Relaxed crystal structures

Ti3Ge2N4 (P-3m1), relaxed in r2SCAN:
{"group": "P-3m1", "cell": {"a": 3.008, "c": 15.295}, "sites": [["Ti", "1a", 0, 0, 0], ["N", "2d", "1/3", "2/3", 0.0752], ["Ti", "2d", "2/3", "1/3", 0.1728], ["N", "2c", 0, 0, 0.2244], ["Ge", "2d", "1/3", "2/3", 0.4247]]}

Ge2NbN2 (P63/mmc), relaxed in r2SCAN:
{"group": "P6_3/mmc", "cell": {"a": 2.949, "c": 17.479}, "sites": [["Nb", "2b", 0, 0, 0.25], ["N", "4f", "1/3", "2/3", 0.169], ["Ge", "4f", "1/3", "2/3", 0.5901]]}

Ti14Ge3N12 (P-6m2), relaxed in r2SCAN:
{"group": "P-6m2", "cell": {"a": 2.998, "c": 39.722}, "sites": [["Ge", "1a", 0, 0, 0], ["Ti", "2h", "1/3", "2/3", 0.0525], ["N", "2i", "2/3", "1/3", 0.0815], ["Ti", "2g", 0, 0, 0.1121], ["N", "2h", "1/3", "2/3", 0.1431], ["Ti", "2i", "2/3", "1/3", 0.1741], ["N", "2g", 0, 0, 0.2048], ["Ti", "2h", "1/3", "2/3", 0.2354], ["N", "2i", "2/3", "1/3", 0.2661], ["Ti", "2g", 0, 0, 0.2969], ["N", "2h", "1/3", "2/3", 0.3279], ["Ti", "2i", "2/3", "1/3", 0.3588], ["N", "2g", 0, 0, 0.3894], ["Ti", "2h", "1/3", "2/3", 0.4188], ["Ge", "2i", "2/3", "1/3", 0.4694]]}

Ge3Nb14N12 (P-6m2), relaxed in PBEsol:
{"group": "P-6m2", "cell": {"a": 2.97, "c": 43.769}, "sites": [["Ge", "1e", "2/3", "1/3", 0], ["Nb", "2h", "1/3", "2/3", 0.0492], ["N", "2g", 0, 0, 0.0805], ["Nb", "2i", "2/3", "1/3", 0.1111], ["N", "2g", 0, 0, 0.1427], ["Nb", "2h", "1/3", "2/3", 0.1741], ["N", "2g", 0, 0, 0.2055], ["Nb", "2i", "2/3", "1/3", 0.2369], ["N", "2g", 0, 0, 0.2682], ["Nb", "2h", "1/3", "2/3", 0.2996], ["N", "2g", 0, 0, 0.331], ["Nb", "2i", "2/3", "1/3", 0.3626], ["N", "2g", 0, 0, 0.3933], ["Nb", "2h", "1/3", "2/3", 0.4247], ["Ge", "2i", "2/3", "1/3", 0.4725]]}

Ti2Ge2N (P63mc), relaxed in r2SCAN:
{"group": "P6_3mc", "cell": {"a": 3.023, "c": 17.517}, "sites": [["Ge", "2a", 0, 0, 0.0648], ["Ti", "2b", "1/3", "2/3", 0.1843], ["N", "2b", "2/3", "1/3", 0.2518], ["Ti", "2a", 0, 0, 0.3167], ["Ge", "2b", "1/3", "2/3", 0.4365]]}

Hf14Ge3N12 (P-6m2), relaxed in r2SCAN:
{"group": "P-6m2", "cell": {"a": 3.194, "c": 42.238}, "sites": [["Ge", "1a", 0, 0, 0], ["Hf", "2h", "1/3", "2/3", 0.0505], ["N", "2i", "2/3", "1/3", 0.0816], ["Hf", "2g", 0, 0, 0.1113], ["N", "2h", "1/3", "2/3", 0.1427], ["Hf", "2i", "2/3", "1/3", 0.1743], ["N", "2g", 0, 0, 0.2051], ["Hf", "2h", "1/3", "2/3", 0.2358], ["N", "2i", "2/3", "1/3", 0.2668], ["Hf", "2g", 0, 0, 0.2977], ["N", "2h", "1/3", "2/3", 0.3293], ["Hf", "2i", "2/3", "1/3", 0.3604], ["N", "2g", 0, 0, 0.3904], ["Hf", "2h", "1/3", "2/3", 0.4218], ["Ge", "2i", "2/3", "1/3", 0.4712]]}

Ti9Ge2N8 (P63/mmc), relaxed in r2SCAN:
{"group": "P6_3/mmc", "cell": {"a": 3.001, "c": 51.728}, "sites": [["Ti", "2a", 0, 0, 0], ["N", "4f", "1/3", "2/3", 0.0236], ["Ti", "4f", "1/3", "2/3", 0.5472], ["N", "4e", 0, 0, 0.0707], ["Ti", "4f", "1/3", "2/3", 0.0941], ["N", "4f", "1/3", "2/3", 0.6179], ["Ti", "4e", 0, 0, 0.1417], ["N", "4f", "1/3", "2/3", 0.1651], ["Ti", "4f", "1/3", "2/3", 0.6876], ["Ge", "4e", 0, 0, 0.2265]]}

Ti2Ge2N (R-3m), relaxed in r2SCAN:
{"group": "R-3m", "cell": {"a": 3.042, "c": 26.138}, "sites": [["N", "3a", 0, 0, 0], ["Ti", "6c", 0, 0, 0.2891], ["Ge", "6c", 0, 0, 0.4537]]}

Ti19Ge4N16 (R-3m), relaxed in r2SCAN:
{"group": "R-3m", "cell": {"a": 2.998, "c": 160.601}, "sites": [["Ti", "3a", 0, 0, 0], ["N", "6c", 0, 0, 0.6743], ["Ti", "6c", 0, 0, 0.3486], ["N", "6c", 0, 0, 0.0228], ["Ti", "6c", 0, 0, 0.697], ["N", "6c", 0, 0, 0.3714], ["Ti", "6c", 0, 0, 0.0457], ["N", "6c", 0, 0, 0.7199], ["Ti", "6c", 0, 0, 0.3938], ["Ge", "6c", 0, 0, 0.0734], ["Ti", "6c", 0, 0, 0.4197], ["N", "6c", 0, 0, 0.7603], ["Ti", "6c", 0, 0, 0.1012], ["N", "6c", 0, 0, 0.4421], ["Ti", "6c", 0, 0, 0.7832], ["N", "6c", 0, 0, 0.1241], ["Ti", "6c", 0, 0, 0.4651], ["N", "6c", 0, 0, 0.806], ["Ti", "6c", 0, 0, 0.1466], ["Ge", "6c", 0, 0, 0.4924]]}

Ti19Ge4N16 (R-3m), relaxed in PBEsol:
{"group": "R-3m", "cell": {"a": 2.977, "c": 159.856}, "sites": [["Ti", "3a", 0, 0, 0], ["N", "6c", 0, 0, 0.6743], ["Ti", "6c", 0, 0, 0.3485], ["N", "6c", 0, 0, 0.0228], ["Ti", "6c", 0, 0, 0.697], ["N", "6c", 0, 0, 0.3713], ["Ti", "6c", 0, 0, 0.0456], ["N", "6c", 0, 0, 0.7199], ["Ti", "6c", 0, 0, 0.3937], ["Ge", "6c", 0, 0, 0.0734], ["Ti", "6c", 0, 0, 0.4197], ["N", "6c", 0, 0, 0.7602], ["Ti", "6c", 0, 0, 0.1011], ["N", "6c", 0, 0, 0.4421], ["Ti", "6c", 0, 0, 0.7831], ["N", "6c", 0, 0, 0.124], ["Ti", "6c", 0, 0, 0.465], ["N", "6c", 0, 0, 0.8059], ["Ti", "6c", 0, 0, 0.1465], ["Ge", "6c", 0, 0, 0.4924]]}

Ti2Ge3N (P63/mmc), relaxed in PBEsol:
{"group": "P6_3/mmc", "cell": {"a": 2.956, "c": 23.228}, "sites": [["N", "2a", 0, 0, 0], ["Ti", "4f", "1/3", "2/3", 0.0503], ["Ge", "4f", "1/3", "2/3", 0.6396], ["Ge", "2d", "1/3", "2/3", 0.75]]}

Ti24Ge5N21 (P-3m1), relaxed in PBEsol:
{"group": "P-3m1", "cell": {"a": 2.974, "c": 68.403}, "sites": [["N", "1a", 0, 0, 0], ["Ti", "2d", "1/3", "2/3", 0.0179], ["N", "2d", "2/3", "1/3", 0.0355], ["Ti", "2c", 0, 0, 0.053], ["N", "2d", "1/3", "2/3", 0.0709], ["Ti", "2d", "2/3", "1/3", 0.0888], ["N", "2c", 0, 0, 0.1063], ["Ti", "2d", "1/3", "2/3", 0.1238], ["N", "2d", "2/3", "1/3", 0.1419], ["Ti", "2c", 0, 0, 0.1598], ["N", "2d", "1/3", "2/3", 0.1775], ["Ti", "2d", "2/3", "1/3", 0.194], ["Ge", "2c", 0, 0, 0.2246], ["Ti", "2d", "2/3", "1/3", 0.2552], ["N", "2d", "1/3", "2/3", 0.2717], ["Ti", "2c", 0, 0, 0.2893], ["N", "2d", "2/3", "1/3", 0.3072], ["Ti", "2d", "1/3", "2/3", 0.3254], ["N", "2c", 0, 0, 0.3428], ["Ti", "2d", "2/3", "1/3", 0.3601], ["N", "2d", "1/3", "2/3", 0.3783], ["Ti", "2c", 0, 0, 0.3963], ["N", "2d", "2/3", "1/3", 0.414], ["Ti", "2d", "1/3", "2/3", 0.4304], ["Ge", "2c", 0, 0, 0.4614], ["Ge", "1b", 0, 0, 0.5]]}

Ti24Ge5N21 (P-3m1), relaxed in r2SCAN:
{"group": "P-3m1", "cell": {"a": 2.995, "c": 68.794}, "sites": [["N", "1a", 0, 0, 0], ["Ti", "2d", "1/3", "2/3", 0.0179], ["N", "2d", "2/3", "1/3", 0.0355], ["Ti", "2c", 0, 0, 0.0531], ["N", "2d", "1/3", "2/3", 0.071], ["Ti", "2d", "2/3", "1/3", 0.0889], ["N", "2c", 0, 0, 0.1064], ["Ti", "2d", "1/3", "2/3", 0.124], ["N", "2d", "2/3", "1/3", 0.142], ["Ti", "2c", 0, 0, 0.16], ["N", "2d", "1/3", "2/3", 0.1776], ["Ti", "2d", "2/3", "1/3", 0.1942], ["Ge", "2c", 0, 0, 0.2246], ["Ti", "2d", "2/3", "1/3", 0.255], ["N", "2d", "1/3", "2/3", 0.2717], ["Ti", "2c", 0, 0, 0.2892], ["N", "2d", "2/3", "1/3", 0.3072], ["Ti", "2d", "1/3", "2/3", 0.3254], ["N", "2c", 0, 0, 0.3428], ["Ti", "2d", "2/3", "1/3", 0.3602], ["N", "2d", "1/3", "2/3", 0.3783], ["Ti", "2c", 0, 0, 0.3963], ["N", "2d", "2/3", "1/3", 0.414], ["Ti", "2d", "1/3", "2/3", 0.4306], ["Ge", "2c", 0, 0, 0.4614], ["Ge", "1b", 0, 0, 0.5]]}

Ti24Ge5N21 (P3m1), relaxed in r2SCAN:
{"group": "P3m1", "cell": {"a": 3.003, "c": 67.883}, "sites": [["N", "1a", 0, 0, 0], ["Ti", "1b", "1/3", "2/3", 0.0181], ["N", "1c", "2/3", "1/3", 0.0359], ["Ti", "1a", 0, 0, 0.0536], ["N", "1b", "1/3", "2/3", 0.0718], ["Ti", "1c", "2/3", "1/3", 0.0899], ["N", "1a", 0, 0, 0.1076], ["Ti", "1b", "1/3", "2/3", 0.1254], ["N", "1c", "2/3", "1/3", 0.1436], ["Ti", "1a", 0, 0, 0.1618], ["N", "1b", "1/3", "2/3", 0.1795], ["Ti", "1c", "2/3", "1/3", 0.1966], ["Ge", "1a", 0, 0, 0.2262], ["Ge", "1a", 0, 0, 0.2621], ["Ti", "1c", "2/3", "1/3", 0.2918], ["N", "1b", "1/3", "2/3", 0.3088], ["Ti", "1a", 0, 0, 0.3265], ["N", "1c", "2/3", "1/3", 0.3447], ["Ti", "1b", "1/3", "2/3", 0.363], ["N", "1a", 0, 0, 0.3806], ["Ti", "1c", "2/3", "1/3", 0.3983], ["N", "1b", "1/3", "2/3", 0.4165], ["Ti", "1a", 0, 0, 0.4348], ["N", "1c", "2/3", "1/3", 0.4525], ["Ti", "1b", "1/3", "2/3", 0.4694], ["Ge", "1a", 0, 0, 0.4991], ["Ge", "1a", 0, 0, 0.5349], ["Ti", "1c", "2/3", "1/3", 0.5645], ["N", "1b", "1/3", "2/3", 0.5815], ["Ti", "1a", 0, 0, 0.5992], ["N", "1c", "2/3", "1/3", 0.6175], ["Ti", "1b", "1/3", "2/3", 0.6357], ["N", "1a", 0, 0, 0.6534], ["Ti", "1c", "2/3", "1/3", 0.671], ["N", "1b", "1/3", "2/3", 0.6893], ["Ti", "1a", 0, 0, 0.7075], ["N", "1c", "2/3", "1/3", 0.7253], ["Ti", "1b", "1/3", "2/3", 0.7421], ["Ge", "1a", 0, 0, 0.7729], ["Ti", "1b", "1/3", "2/3", 0.8036], ["N", "1c", "2/3", "1/3", 0.8204], ["Ti", "1a", 0, 0, 0.8382], ["N", "1b", "1/3", "2/3", 0.8564], ["Ti", "1c", "2/3", "1/3", 0.8746], ["N", "1a", 0, 0, 0.8924], ["Ti", "1b", "1/3", "2/3", 0.9101], ["N", "1c", "2/3", "1/3", 0.9282], ["Ti", "1a", 0, 0, 0.9463], ["N", "1b", "1/3", "2/3", 0.9641], ["Ti", "1c", "2/3", "1/3", 0.9819]]}

Ti24Ge5N21 (R3m), relaxed in r2SCAN:
{"group": "R3m", "cell": {"a": 2.995, "c": 207.358}, "sites": [["N", "3a", 0, 0, 0], ["Ti", "3a", 0, 0, 0.3393], ["N", "3a", 0, 0, 0.6784], ["Ti", "3a", 0, 0, 0.0176], ["N", "3a", 0, 0, 0.3569], ["Ti", "3a", 0, 0, 0.6962], ["N", "3a", 0, 0, 0.0353], ["Ti", "3a", 0, 0, 0.3745], ["N", "3a", 0, 0, 0.7138], ["Ti", "3a", 0, 0, 0.0531], ["N", "3a", 0, 0, 0.3922], ["Ti", "3a", 0, 0, 0.7311], ["Ge", "3a", 0, 0, 0.0745], ["Ti", "3a", 0, 0, 0.7513], ["N", "3a", 0, 0, 0.4235], ["Ti", "3a", 0, 0, 0.096], ["N", "3a", 0, 0, 0.7686], ["Ti", "3a", 0, 0, 0.4413], ["N", "3a", 0, 0, 0.1138], ["Ti", "3a", 0, 0, 0.7862], ["N", "3a", 0, 0, 0.4589], ["Ti", "3a", 0, 0, 0.1315], ["N", "3a", 0, 0, 0.804], ["Ti", "3a", 0, 0, 0.4762], ["Ge", "3a", 0, 0, 0.153], ["Ge", "3a", 0, 0, 0.1656], ["Ge", "3a", 0, 0, 0.8465], ["Ti", "3a", 0, 0, 0.5238], ["N", "3a", 0, 0, 0.1959], ["Ti", "3a", 0, 0, 0.8685], ["N", "3a", 0, 0, 0.5411], ["Ti", "3a", 0, 0, 0.2138], ["N", "3a", 0, 0, 0.8862], ["Ti", "3a", 0, 0, 0.5587], ["N", "3a", 0, 0, 0.2314], ["Ti", "3a", 0, 0, 0.904], ["N", "3a", 0, 0, 0.5765], ["Ti", "3a", 0, 0, 0.2487], ["Ge", "3a", 0, 0, 0.9255], ["Ti", "3a", 0, 0, 0.2689], ["N", "3a", 0, 0, 0.6078], ["Ti", "3a", 0, 0, 0.9469], ["N", "3a", 0, 0, 0.2862], ["Ti", "3a", 0, 0, 0.6255], ["N", "3a", 0, 0, 0.9647], ["Ti", "3a", 0, 0, 0.3038], ["N", "3a", 0, 0, 0.6431], ["Ti", "3a", 0, 0, 0.9824], ["N", "3a", 0, 0, 0.3216], ["Ti", "3a", 0, 0, 0.6607]]}
